Relaxed structures: amorphous SiO2/HfO2 with an oxide layer of 75% Ce and 25% Zr

Each slab has the added oxide between SiO2 below and HfO2 above. Learned potentials melted, quenched and relaxed it. DFT then relaxed only its middle, for up to 12 steps.

A slab (Ce6Hf24O112Si24Zr2), relaxed in r2SCAN:
168
Lattice="10.5 0 0 0 10.5 0 0 0 30" pbc="T T F"
O 6.141 0.869 5.483
O 4.824 8.987 5.604
O 6.362 3.542 5.71
O 5.346 5.989 5.661
O 8.602 1.873 5.77
O 3.577 0.885 6.103
Si 7.016 2.098 6.11
Si 4.957 0.007 6.211
O 0.947 1.643 6.244
O 10.083 3.88 6.233
O 1.465 5.712 6.337
O 9.335 6.486 6.294
Si 5.143 7.518 6.271
Si 9.977 2.309 6.579
Si 5.979 4.816 6.639
Si 10.425 5.354 6.789
O 6.708 7.78 6.751
Si 2.174 0.802 6.924
O 1.809 9.721 6.896
O 3.753 7.246 7.134
Si 7.979 6.825 7.169
O 7.331 5.355 7.358
Si 2.366 6.455 7.488
O 6.782 2.084 7.722
O 5.356 10.391 7.809
O 5.014 4.557 7.92
O 1.222 7.476 8.033
O 9.706 1.882 8.125
Si 1.21 9.049 8.243
O 10.347 5.186 8.405
O 2.41 1.189 8.52
O 8.545 7.534 8.489
O 10.334 9.829 8.518
Si 6.513 0.741 8.579
O 2.702 5.34 8.615
O 7.905 10.429 8.598
Si 9.359 0.531 8.959
Si 4.13 4.897 9.236
Si 9.481 6.338 9.311
O 2.094 9.43 9.6
Si 2.369 0.496 9.963
O 6.096 1.398 9.99
O 4.208 3.442 10.059
O 8.497 5.455 10.277
O 4.616 6.038 10.254
O 10.473 7.19 10.258
O 9.338 0.821 10.571
O 3.769 0.781 10.685
Si 4.776 2.044 10.679
O 1.309 1.333 10.824
Si 10.438 1.317 11.696
Si 5.16 6.374 11.743
O 6.089 7.657 11.706
Si 0.072 6.943 11.852
O 0.167 5.319 12.099
O 5.229 2.217 12.243
O 10.062 2.817 12.242
Ce 8.473 4.705 12.23
O 6.044 5.094 12.315
O 1.441 7.595 12.385
O 9.147 7.301 12.521
O 3.922 6.519 12.847
O 0.265 0.289 12.903
O 2.893 3.603 12.891
O 5.927 10.179 13.065
Ce 7.316 8.515 13.24
Si 5.122 1.008 13.429
Zr 1.131 4.008 13.488
Si 2.488 7.106 13.54
O 3.513 0.762 13.738
Ce 4.717 4.066 13.947
O 8.863 4.914 14.289
O 1.896 5.777 14.272
O 2.658 8.455 14.399
O 8.187 9.967 14.517
Ce 1.715 10.483 14.517
O 5.735 1.922 14.666
O 7.183 6.902 14.695
O 0.872 2.528 14.799
O 6.518 4.414 15.34
Si 7.74 5.531 15.384
O 10.314 0.212 15.847
O 3.876 3.813 15.801
Si 8.886 9.952 15.936
O 8.677 2.799 16.323
O 9.252 8.412 16.384
Hf 0.05 2.168 16.596
Ce 6.69 2.438 16.604
O 1.9 1.013 16.878
O 8.256 5.629 16.907
O 8.052 0.247 17.066
Zr 3.14 2.587 17.216
O 1.159 7.317 17.241
O 4.822 1.358 17.34
O 1.304 3.627 17.259
Si 10.281 8.034 17.555
O 10.373 9.388 18.546
Ce 1.392 5.473 18.594
O 3.46 4.132 18.68
O 6.488 4.23 18.699
O 9.667 7.046 18.731
O 10.168 1.55 18.756
O 6.808 1.668 18.907
O 9.951 4.389 18.875
O 3.307 6.739 18.941
O 3.131 9.634 18.899
Hf 8.206 5.489 18.95
O 6.523 6.808 18.975
O 6.549 9.652 18.973
Hf 8.298 0.281 19.134
O 3.001 1.635 19.127
Hf 1.427 0.269 19.248
Hf 4.853 0.271 19.205
Hf 4.918 5.543 19.323
Hf 10.093 2.978 20.387
Hf 3.099 8.154 20.398
Hf 6.614 8.192 20.44
Hf 3.135 3.036 20.527
Hf 6.635 2.967 20.452
O 1.407 4.04 20.454
Hf 10.114 8.082 20.508
O 8.473 9.313 20.522
O 8.286 4.076 20.599
O 1.318 9.326 20.668
O 4.827 9.27 20.697
O 4.915 1.533 20.833
O 8.434 1.527 20.847
O 4.899 4.12 20.791
O 1.29 6.795 20.757
O 1.254 1.518 20.899
O 4.877 6.783 20.944
O 8.382 6.769 20.873
O 6.611 7.926 22.549
O 3.103 2.678 22.555
O 6.611 2.675 22.554
O 10.109 2.676 22.557
O 3.103 7.927 22.552
O 10.108 7.925 22.552
O 10.112 0.149 22.746
O 3.111 0.152 22.746
O 6.612 0.15 22.747
O 3.111 5.401 22.747
O 6.613 5.399 22.741
O 10.114 5.397 22.748
Hf 1.361 1.27 23.039
Hf 4.862 1.267 23.038
Hf 8.363 1.267 23.039
Hf 1.361 6.518 23.038
Hf 4.863 6.517 23.033
Hf 8.363 6.516 23.035
Hf 3.111 3.935 24.138
Hf 6.613 3.933 24.134
Hf 10.112 3.932 24.141
Hf 3.11 9.184 24.136
Hf 6.612 9.18 24.135
Hf 10.111 9.18 24.136
O 1.36 2.642 24.511
O 4.86 2.643 24.506
O 8.362 2.64 24.509
O 1.359 7.892 24.507
O 4.861 7.891 24.501
O 8.361 7.888 24.504
O 1.364 5.084 24.568
O 4.864 5.083 24.561
O 8.36 5.082 24.563
O 1.362 10.333 24.566
O 4.861 10.331 24.564
O 8.362 10.33 24.566

A slab (Ce6Hf24O112Si24Zr2), relaxed in r2SCAN:
168
Lattice="10.5 0 0 0 10.5 0 0 0 29" pbc="T T F"
O 1.266 4.502 5.033
O 0.423 7.21 5.141
O 9.204 5.132 5.21
O 2.024 1.841 5.358
O 6.231 4.824 5.398
O 1.295 9.807 5.426
O 7.524 7.031 5.466
O 6.347 9.361 5.547
Si 0.225 5.643 5.597
O 9.134 9.117 5.581
O 3.734 3.728 5.742
Si 7.704 5.474 5.804
Si 2.143 3.384 5.862
Si 0.193 8.676 5.866
O 3.873 10.435 5.95
Si 7.675 8.526 6.028
Si 2.305 0.413 6.092
Si 4.957 4.532 6.426
Si 5.14 9.681 6.623
O 4.251 5.845 7.064
O 0.579 5.734 7.191
O 1.551 3.405 7.404
O 7.866 5.01 7.353
O 4.654 8.32 7.362
O 0.396 8.59 7.458
O 5.615 3.677 7.643
O 2.048 0.667 7.675
O 7.579 8.41 7.653
O 5.914 10.472 7.824
O 7.849 2.363 8.092
Si 7.139 3.821 8.172
Si 4.088 7.032 8.152
Si 1.022 4.642 8.315
O 10.229 1.267 8.547
O 2.556 7.418 8.502
Si 7.001 9.549 8.648
Si 1.189 8.236 8.806
Si 1.188 0.739 9.007
Si 8.757 1.45 9.185
O 8.146 10.479 9.194
O 2.328 4.636 9.313
O 10.296 4.644 9.38
O 4.827 6.714 9.511
O 1.282 9.7 9.575
O 7.032 4.401 9.699
O 0.404 7.233 9.801
O 6.43 8.757 9.938
O 1.765 1.935 9.96
O 4.182 2.965 10.218
Si 2.613 3.295 10.213
Si 10.15 5.949 10.391
O 8.608 6.333 10.509
Si 5.522 7.64 10.645
O 8.994 1.771 10.762
Si 7.393 5.362 10.957
O 4.211 0.552 11.185
Si 4.871 2.014 11.364
O 6.46 2.01 11.439
O 6.258 6.443 11.463
O 4.453 8.393 11.566
O 2.209 3.841 11.71
O 0.208 5.513 11.854
O 7.781 4.483 12.235
Si 4.011 9.818 12.238
Si 9.515 1.58 12.295
O 10.43 0.254 12.538
O 10.396 2.909 12.499
O 2.424 9.694 12.501
Si 0.817 4.177 12.552
O 4.615 2.847 12.776
Zr 6.704 3.098 13.201
Ce 3.703 5.029 13.327
Si 1.248 10.308 13.447
O 8.395 1.687 13.502
O 4.941 10.157 13.511
O 2.994 6.82 13.731
O 1.363 4.442 14.03
O 1.834 1.205 14.06
O 5.761 4.884 14.055
O 0.94 9.197 14.575
O 6.476 2.589 15.185
O 3.605 3.87 15.225
O 8.847 3.928 15.201
Ce 5.197 0.108 15.607
Ce 1.878 2.589 15.608
Ce 2.296 7.741 15.612
Ce 8.967 5.893 15.67
Hf 8.515 1.996 15.754
O 3.867 9.083 15.941
O 10.441 1.528 16.247
Ce 5.425 4.436 16.19
O 0.301 6.544 16.332
O 7.272 0.537 16.42
O 3.615 1.384 16.357
O 7.041 6.128 16.445
O 3.795 6.22 16.47
O 8.506 2.574 17.772
O 1.896 2.571 17.983
O 9.029 5.206 18.043
O 1.971 7.783 18.045
O 5.405 2.52 18.078
O 8.886 7.698 18.141
O 1.868 0.037 18.214
O 5.3 10.472 18.16
O 5.417 5.157 18.319
O 1.891 5.264 18.307
O 5.437 7.677 18.262
O 8.92 0.059 18.37
Zr 0.149 1.184 18.373
Hf 3.598 1.279 18.445
Hf 7.073 1.172 18.481
Hf 0.213 6.53 18.48
Hf 3.672 6.516 18.511
Hf 7.153 6.597 18.538
Hf 8.836 3.875 19.609
O 0.033 2.714 19.709
Hf 1.854 3.87 19.697
Hf 1.918 9.139 19.71
Hf 5.372 9.096 19.73
Hf 8.932 9.085 19.732
Hf 5.383 3.763 19.774
O 3.597 2.707 19.904
O 7.168 2.689 19.944
O 0.2 7.972 19.913
O 3.618 7.983 19.981
O 7.177 8.009 20.015
O 3.64 0.008 20.147
O 0.088 5.222 20.146
O 7.222 5.248 20.116
O 3.661 5.208 20.171
O 0.195 10.485 20.178
O 7.061 10.493 20.155
O 1.894 4.091 21.83
O 5.397 4.082 21.833
O 8.894 4.086 21.83
O 1.889 9.337 21.829
O 5.395 9.333 21.835
O 8.885 9.336 21.833
O 1.894 1.361 22.031
O 5.394 1.358 22.038
O 8.892 1.361 22.034
O 1.892 6.613 22.015
O 5.391 6.607 22.023
O 8.889 6.611 22.02
Hf 0.141 0.247 22.319
Hf 3.642 0.247 22.325
Hf 7.143 0.244 22.326
Hf 0.14 5.496 22.308
Hf 3.64 5.494 22.313
Hf 7.141 5.492 22.313
Hf 1.894 2.833 23.416
Hf 5.396 2.829 23.42
Hf 8.896 2.832 23.418
Hf 1.89 8.077 23.409
Hf 5.392 8.075 23.413
Hf 8.89 8.075 23.412
O 0.145 1.681 23.847
O 0.143 4.122 23.781
O 3.641 4.12 23.785
O 7.146 4.119 23.788
O 0.142 6.926 23.835
O 3.638 6.925 23.839
O 7.141 6.923 23.84
O 0.137 9.366 23.784
O 3.637 9.365 23.788
O 7.139 9.363 23.793
O 3.643 1.681 23.852
O 7.145 1.679 23.854

A slab (Ce6Hf24O112Si24Zr2), relaxed in r2SCAN:
168
Lattice="10.5 0 0 0 10.5 0 0 0 29" pbc="T T F"
O 4.432 2.27 5.031
O 1.666 3.479 5.148
O 6.175 0.134 5.316
O 7.003 2.709 5.449
O 9.395 3.806 5.375
O 8.606 9.774 5.7
Si 5.783 1.675 5.758
Si 3.135 2.977 5.764
O 7.207 5.324 5.991
O 6.801 7.912 5.973
O 0.163 8.031 6.023
Si 0.353 3.848 6.099
Si 7.929 3.869 6.101
Si 7.053 9.508 6.142
O 0.58 0.2 6.256
O 3.737 4.37 6.329
Si 10.016 9.482 6.439
O 2.503 6.864 6.476
O 0.433 5.36 6.716
O 2.725 1.775 6.769
Si 6.63 6.561 6.878
Si 0.928 6.899 6.929
Si 3.577 5.791 7.075
O 0.365 2.667 7.246
O 5.041 6.431 7.167
Si 1.262 1.297 7.259
O 5.627 1.62 7.392
O 8.175 3.65 7.688
O 6.676 9.743 7.715
O 9.646 9.429 8.007
O 7.392 6.573 8.322
Si 6.426 0.661 8.45
O 2.892 5.455 8.506
O 0.65 7.372 8.484
O 1.536 0.612 8.688
O 7.923 1.244 8.713
Si 8.015 2.815 9.084
Si 10.23 8.557 9.223
O 0.587 4.709 9.428
O 5.608 0.635 9.835
Si 2.005 5.362 9.816
Si 7.917 6.674 9.834
O 9.344 2.941 9.977
O 6.629 3.047 9.979
O 9.08 7.791 10.008
O 8.592 5.28 10.235
Si 1.511 0.294 10.286
O 0.217 9.721 10.324
Si 9.895 4.373 10.469
O 1.845 6.677 10.708
Si 5.724 1.943 10.807
O 6.753 7.015 10.867
O 1.653 1.792 10.964
O 2.566 4.357 11.044
O 4.223 2.431 11.137
O 2.51 9.88 11.216
Si 2.744 2.824 11.608
O 7.554 9.281 11.932
O 10.472 4.588 11.985
O 6.387 1.519 12.209
O 9.393 1.85 12.29
Si 7.052 7.79 12.287
Zr 1.555 5.949 12.561
Si 1.982 9.388 12.716
Ce 9.176 10.389 12.707
O 1.175 7.936 12.894
O 5.593 7.892 12.994
O 2.5 3.029 13.229
O 8.113 6.965 13.198
O 0.916 10.474 13.271
O 3.317 6.39 13.394
Si 6.324 2.026 13.76
O 3.147 9.197 13.795
O 7.434 3.171 13.929
Ce 9.772 3.158 13.935
Si 4.825 6.803 13.9
O 5.611 5.434 13.991
O 4.878 2.67 14.063
O 8.823 9.175 14.523
Si 3.371 2.669 14.647
O 1.006 5.832 14.602
O 6.57 0.759 14.732
O 9.383 1.112 14.803
O 8.956 4.894 15
O 3.066 1.165 15.145
Hf 2.291 7.585 15.086
Ce 9.169 7.132 15.151
Hf 6.941 4.766 15.256
O 4.459 7.557 15.284
O 0.615 3.034 15.584
Ce 4.699 9.913 15.599
O 0.523 8.336 15.713
Ce 0.978 0.261 15.839
O 3.153 3.654 15.923
Zr 8.183 10.449 16.037
O 6.6 9.152 16.154
O 7.253 6.452 16.288
O 2.846 9.183 16.383
O 6.326 3.454 16.496
Hf 1.345 4.738 16.47
O 2.409 6.494 16.806
O 9.955 0.005 17.179
O 8.632 8.275 17.36
O 10.3 5.723 17.473
O 7.754 1.116 17.675
O 1.874 0.988 17.77
O 4.878 1.234 17.813
O 4.944 6.535 17.776
Hf 6.625 7.78 17.848
O 4.939 9.029 17.884
Hf 3.188 2.491 18.202
Hf 6.586 2.666 18.239
Hf 3.298 7.882 18.192
O 1.63 3.858 18.304
Hf 10.236 7.714 18.354
O 1.427 8.644 18.368
O 8.18 3.809 18.829
O 4.828 3.674 18.878
O 6.933 9.414 19.275
Hf 8.555 0.217 19.434
Ce 10.018 4.422 19.447
Hf 5.093 10.436 19.42
Hf 4.98 5.573 19.488
Hf 1.399 10.422 19.472
O 3.283 9.503 19.644
O 6.632 6.67 19.733
O 9.997 9.342 19.653
O 10.213 1.462 19.883
O 3.131 1.558 19.926
O 10.128 6.524 19.923
O 3.339 6.664 19.852
O 6.673 1.417 19.959
O 1.462 0.179 21.567
O 4.963 0.183 21.567
O 8.469 0.179 21.568
O 1.46 5.429 21.568
O 4.959 5.432 21.566
O 8.469 5.431 21.568
O 1.461 2.708 21.763
O 4.958 2.71 21.76
O 8.459 2.708 21.765
O 1.457 7.957 21.767
O 4.957 7.959 21.763
O 8.455 7.957 21.766
Hf 3.209 1.596 22.05
Hf 6.707 1.598 22.052
Hf 10.21 1.594 22.051
Hf 3.207 6.847 22.052
Hf 6.706 6.846 22.053
Hf 10.207 6.844 22.053
Hf 1.461 4.181 23.152
Hf 4.958 4.182 23.151
Hf 8.462 4.181 23.152
Hf 1.458 9.432 23.153
Hf 4.958 9.432 23.152
Hf 8.459 9.431 23.152
O 3.208 0.227 23.523
O 6.71 0.226 23.522
O 10.21 0.225 23.525
O 3.208 5.477 23.525
O 6.71 5.475 23.522
O 10.211 5.476 23.527
O 3.21 3.035 23.577
O 6.706 3.036 23.576
O 10.21 3.035 23.575
O 3.209 8.287 23.578
O 6.704 8.285 23.58
O 10.206 8.285 23.577

A slab (Ce6Hf24O112Si24Zr2), relaxed in r2SCAN:
168
Lattice="10.5 0 0 0 10.5 0 0 0 29" pbc="T T F"
O 7.487 4.775 5.044
O 4.785 4.361 5.154
O 6.222 2.207 5.316
O 2.153 3.563 5.513
O 9.976 4.324 5.478
O 9.567 6.902 5.509
Si 6.265 3.812 5.603
O 1.538 8.068 5.729
O 0.274 1.742 5.803
Si 8.825 5.439 5.807
O 9.984 9.557 5.898
O 6.051 10.086 5.876
O 8.296 1.01 5.97
Si 0.625 3.317 6.048
Si 3.409 4.463 6.036
O 2.889 5.972 6.058
O 4.306 8.141 6.133
Si 10.488 8.053 6.247
Si 6.728 1.001 6.3
Si 9.77 0.587 6.391
Si 2.859 7.511 6.498
Si 5.507 8.925 6.88
O 6.395 3.799 7.223
O 8.242 5.737 7.294
O 6.797 7.999 7.317
O 0.604 3.731 7.602
O 3.838 4.085 7.57
O 6.477 1.127 7.928
O 0.049 7.833 7.899
O 9.853 0.628 7.998
Si 7.15 6.618 8.111
O 2.609 7.785 8.082
Si 5.287 4.387 8.232
O 4.895 9.647 8.198
O 5.663 5.964 8.299
Si 1.304 8.275 8.848
O 1.467 9.877 8.917
Si 5.703 0.259 9.076
Si 0.408 0.537 9.21
Si 0.595 3.382 9.168
O 1.253 1.91 9.396
O 7.653 6.742 9.639
O 5.299 3.836 9.717
O 9.615 3.316 9.776
O 4.731 1.146 10.042
O 1.346 4.493 10.05
O 6.756 10.023 10.104
O 1.228 7.682 10.333
O 10.077 0.14 10.52
O 7.713 4.401 10.973
Si 7.328 5.97 11.037
Si 4.876 4.504 11.135
O 3.465 5.254 11.092
Si 9.002 3.504 11.274
Si 1.998 4.805 11.482
O 5.789 5.785 11.494
Si 4.816 1.561 11.636
Si 6.766 10.099 11.734
O 8.681 1.997 11.776
Si 9.494 0.621 11.935
Si 1.489 7.709 11.929
O 4.71 3.139 12.009
O 8.079 6.851 12.117
O 6.27 1.081 12.151
O 1.333 6.087 12.311
O 8.336 9.949 12.307
O 9.837 4.254 12.405
O 2.883 8.27 12.442
O 3.687 0.728 12.47
O 5.84 9.06 12.505
O 1.897 3.705 12.66
O 0.285 8.448 12.686
O 0.138 0.706 13.031
Hf 9.028 7.961 13.336
Zr 4.133 9.282 13.647
Ce 1.952 1.631 13.718
Hf 0.433 4.83 13.999
O 9.761 6.449 14.438
O 4.545 5.142 14.564
O 0.462 2.989 14.782
O 2.458 10.282 14.762
O 5.028 7.872 14.87
O 5.097 0.039 14.976
O 6.983 6.082 15.045
O 8.485 8.63 15.11
Si 5.402 6.327 15.242
O 1.908 5.389 15.319
O 3.277 2.6 15.362
Ce 6.72 9.543 16.042
Hf 3.541 4.416 16.14
O 10.194 0.728 16.169
Hf 8.503 6.493 16.277
O 1.987 7.825 16.352
Ce 0.875 9.51 16.376
O 9.944 4.943 16.466
O 6.448 1.313 16.702
Ce 4.225 1.147 16.77
O 4.906 6.047 16.844
Ce 0.012 2.681 16.903
Hf 1.008 6.218 17.057
O 7.085 7.726 17.234
O 9.964 7.579 17.272
O 2.027 0.858 17.509
O 1.84 4.277 17.597
O 5.099 9.582 17.572
O 4.501 3.455 17.73
O 8.26 10.189 17.896
O 7.769 5.519 18.016
O 8.578 2.819 18.118
Zr 7.169 1.377 18.54
Hf 5.994 6.561 18.584
O 1.225 9.18 18.738
O 5.02 1.177 18.985
O 1.468 6.398 19.043
O 0.454 2.465 19.099
O 4.11 7.706 19.312
Ce 8.69 8.916 19.424
Hf 1.513 0.767 19.454
Hf 8.239 4.237 19.53
Hf 1.55 4.152 19.643
Hf 5.101 9.568 19.578
Hf 4.653 3.16 19.741
O 6.669 8.073 19.701
O 2.815 2.357 19.913
O 6.734 2.851 19.868
Hf 2.237 8.007 19.886
O 10.124 4.888 20.129
O 6.529 5.313 20.135
O 6.929 10.464 20.145
O 3.396 4.87 20.167
O 3.168 10.093 20.196
O 10.174 10.481 20.199
O 1.489 3.814 21.8
O 4.991 3.811 21.799
O 8.486 3.813 21.797
O 1.493 9.064 21.804
O 4.987 9.062 21.798
O 8.488 9.062 21.801
O 1.489 1.092 21.996
O 4.987 1.09 21.997
O 8.488 1.089 21.995
O 1.489 6.342 21.995
O 4.989 6.339 21.992
O 8.489 6.341 21.995
Hf 3.239 5.227 22.281
Hf 6.738 5.227 22.281
Hf 10.238 5.229 22.282
Hf 3.237 10.477 22.286
Hf 6.736 10.477 22.283
Hf 10.238 10.479 22.285
Hf 1.488 2.565 23.385
Hf 4.988 2.565 23.386
Hf 8.487 2.565 23.383
Hf 1.49 7.813 23.387
Hf 4.989 7.814 23.383
Hf 8.489 7.814 23.386
O 3.236 1.418 23.812
O 6.739 1.419 23.807
O 10.238 1.42 23.81
O 3.24 3.86 23.757
O 6.738 3.861 23.759
O 10.235 3.861 23.756
O 3.24 6.666 23.808
O 6.739 6.668 23.807
O 10.24 6.668 23.809
O 3.242 9.109 23.763
O 6.736 9.11 23.757
O 10.237 9.11 23.761

A slab (Ce6Hf24O112Si24Zr2), relaxed in r2SCAN:
168
Lattice="10.5 0 0 0 10.5 0 0 0 30" pbc="T T F"
O 8.751 1.072 5.484
O 0.899 1.515 5.601
O 9.747 3.645 5.692
O 7.981 8.925 5.762
O 6.188 0.344 5.962
O 3.649 1.097 6.016
O 9.071 6.394 5.968
Si 9.928 2.061 6.072
Si 7.746 10.481 6.201
O 7.373 4.471 6.341
Si 8.949 4.845 6.473
Si 2.13 1.106 6.6
Si 8.864 7.868 6.643
O 10.311 8.581 6.722
Si 5.07 1.144 6.814
O 5.533 2.681 6.981
O 1.906 10.106 7.176
Si 6.373 3.944 7.491
O 9.815 1.931 7.701
O 2.064 2.247 7.733
O 8.029 0.079 7.807
O 5.334 5.141 7.832
Si 0.784 9.171 7.859
O 9.45 4.824 8.03
O 8.181 7.773 8.128
O 4.922 0.519 8.315
O 1.421 7.861 8.545
Si 9.256 0.728 8.64
O 7.304 3.575 8.785
O 10.433 10.126 8.871
O 3.167 4.187 8.981
Si 4.35 5.271 9.101
Si 2.384 2.801 9.196
O 3.718 6.763 9.18
Si 8.488 4.56 9.338
Si 2.642 7.866 9.606
Si 4.163 0.254 9.706
Si 7.811 7.552 9.676
O 3.279 9.356 9.709
O 3.3 1.623 9.884
O 8.032 5.968 9.943
O 8.798 1.214 10.096
O 6.332 7.926 10.187
O 1.216 2.943 10.307
O 5.221 5.159 10.485
O 8.863 8.437 10.549
O 9.018 3.764 10.623
O 5.222 0.082 10.901
O 2.039 7.386 11.024
Si 8.839 2.304 11.279
Si 1.241 2.257 11.798
O 1.748 0.734 11.884
O 5.152 2.953 11.865
Si 5.166 4.537 12.008
Ce 5.527 7.813 12.194
Si 8.948 8.56 12.164
O 10.161 2.245 12.25
O 7.695 2.043 12.39
O 3.721 5.124 12.534
Si 1.358 7.091 12.459
O 10.377 7.77 12.505
O 9.318 10.037 12.727
Ce 5.468 1.056 12.805
O 1.207 5.546 12.831
O 7.593 7.986 12.81
O 2.067 3.103 12.89
O 6.231 5.279 13.001
O 4.776 9.441 13.287
Si 2.432 4.602 13.363
Ce 0.93 9.917 13.364
O 2.265 7.966 13.488
O 5.129 7.145 14.319
Ce 8.667 1.86 14.477
O 4.767 2.201 14.463
O 0.357 1.329 14.65
O 7.087 0.528 14.693
O 2.586 0.103 14.905
O 2.647 4.753 14.929
O 7.133 3.459 15.062
Hf 6.298 5.762 15.146
O 0.22 8.915 15.188
Ce 3.681 8.435 15.378
Si 5.69 2.84 15.593
Si 1.6 1.119 15.697
O 5.107 4.304 16.034
O 7.785 6.567 16.187
O 5.133 9.574 16.188
O 1.989 2.434 16.512
Si 10.34 9.435 16.641
O 8.492 1.511 16.726
O 4.848 6.589 16.713
O 2.15 6.79 16.706
Hf 6.856 10.412 16.663
Hf 3.34 5.109 16.76
O 8.681 9.367 16.757
O 0.911 0.178 16.876
O 5.722 1.852 16.876
Zr 8.42 7.382 17.913
O 0.077 8.497 17.951
O 6.671 8.618 18.179
O 3.619 3.502 18.326
O 3.37 8.523 18.467
O 6.797 0.592 18.643
O 10.241 6.156 18.628
O 3.475 0.813 18.705
Hf 8.573 1.831 18.713
Ce 1.543 1.952 18.676
O 3.323 5.953 18.722
O 6.911 6.154 18.739
Hf 1.622 7.235 18.658
O 10.202 0.625 18.843
Zr 5.083 7.304 18.761
O 9.937 3.271 18.909
Hf 5.142 2.052 18.96
O 7.067 3.168 19.048
O 8.622 8.607 19.928
Hf 10.41 4.819 20.111
Hf 3.347 9.839 20.096
O 1.639 3.506 20.202
Hf 3.357 4.565 20.182
Hf 6.737 4.771 20.187
O 1.52 8.671 20.171
Hf 6.879 9.73 20.156
Hf 10.306 9.732 20.208
O 5.131 8.674 20.323
O 5.024 3.433 20.455
O 1.628 0.642 20.616
O 5.145 0.701 20.604
O 8.467 0.699 20.633
O 1.589 6.007 20.559
O 5.062 5.989 20.568
O 8.579 5.473 20.698
O 3.327 4.744 22.28
O 6.828 4.745 22.277
O 10.335 4.751 22.282
O 3.329 9.995 22.275
O 6.833 9.994 22.276
O 10.328 10 22.277
O 3.33 2.021 22.472
O 6.832 2.021 22.471
O 10.33 2.028 22.468
O 3.33 7.27 22.474
O 6.832 7.271 22.472
O 10.332 7.277 22.471
Hf 1.578 0.91 22.758
Hf 5.08 0.908 22.759
Hf 8.582 0.909 22.761
Hf 1.58 6.158 22.766
Hf 5.08 6.157 22.763
Hf 8.582 6.16 22.762
Hf 3.329 3.493 23.863
Hf 6.831 3.492 23.861
Hf 10.331 3.494 23.863
Hf 3.331 8.744 23.86
Hf 6.832 8.744 23.86
Hf 10.331 8.746 23.861
O 1.581 4.787 24.242
O 5.079 4.786 24.235
O 8.578 4.786 24.233
O 1.579 10.039 24.23
O 5.08 10.037 24.232
O 8.579 10.037 24.236
O 1.578 2.345 24.287
O 5.081 2.345 24.285
O 8.582 2.345 24.289
O 1.581 7.598 24.29
O 5.081 7.596 24.286
O 8.582 7.595 24.288
